Relaxed structures: P4/nmm LaOBr(001) on P4/nmm PrOCl(001)

1 cell of LaOBr(001) on 1 of PrOCl(001), with [010] along [100]; the film is strained by −1.8% and −1.8% in the plane and +3.1% along its normal. The learned potential PET-MAD placed the film on the substrate, for up to three pairs of terminations. DFT then relaxed up to 6 Å on each side of the interface, with the rest of the substrate held and the rest of the film rigid, and the same atoms of each slab alone.

The interface (6 Br, 6 Cl, 6 La, 12 O and 6 Pr atoms), relaxed in r2SCAN+rVV10:
36
Lattice="4.0679 0 0 0 4.0679 0 0 0 56" pbc="T T F"
Cl 2.034 0.002 7.09
Pr 0.004 2.033 8.514
O 0.006 0.001 9.744
O 2.038 2.034 9.741
Pr 2.035 0.001 10.964
Cl 0 2.034 12.338
Cl 2.034 0 14.086
Pr 0 2.034 15.415
O 0 0 16.614
O 2.034 2.034 16.614
Pr 2.034 0 17.813
Cl 0 2.034 19.142
Cl 2.034 0 20.889
Pr 0.002 2.033 22.229
O 2.036 2.033 23.436
O 0.002 4.067 23.436
Pr 2.036 4.067 24.638
Cl 0.003 2.031 26.01
Br 2.041 0.002 27.959
La 0.007 2.035 29.455
O 0.007 0.002 30.691
O 2.041 2.035 30.691
La 2.041 0.001 31.918
Br 0.007 2.034 33.457
Br 2.041 0.001 35.575
La 0.007 2.034 37.105
O 0.007 0 38.333
O 2.041 2.035 38.331
La 2.041 0.001 39.559
Br 0.007 2.034 41.088
Br 2.041 0.001 43.207
La 0.007 2.036 44.732
O 0.011 0.002 45.966
O 2.046 2.037 45.964
La 2.042 0.002 47.194
Br 0.006 2.038 48.811

The strained slab of P4/nmm LaOBr(001) alone (6 Br, 6 La and 6 O atoms), relaxed in r2SCAN+rVV10:
18
Lattice="4.0679 0 0 0 4.0679 0 0 0 34.56" pbc="T T F"
Br 2.048 0.002 6.801
La 0.014 2.037 8.416
O 0.016 0.002 9.643
O 2.05 2.036 9.643
La 2.049 0.003 10.873
Br 0.014 2.035 12.405
Br 2.048 0.001 14.523
La 0.014 2.035 16.053
O 0.014 0.001 17.281
O 2.048 2.036 17.279
La 2.048 0.001 18.507
Br 0.014 2.035 20.037
Br 2.048 0.001 22.155
La 0.015 2.037 23.68
O 0.019 0.003 24.914
O 2.053 2.037 24.913
La 2.049 0.002 26.142
Br 0.013 2.038 27.76
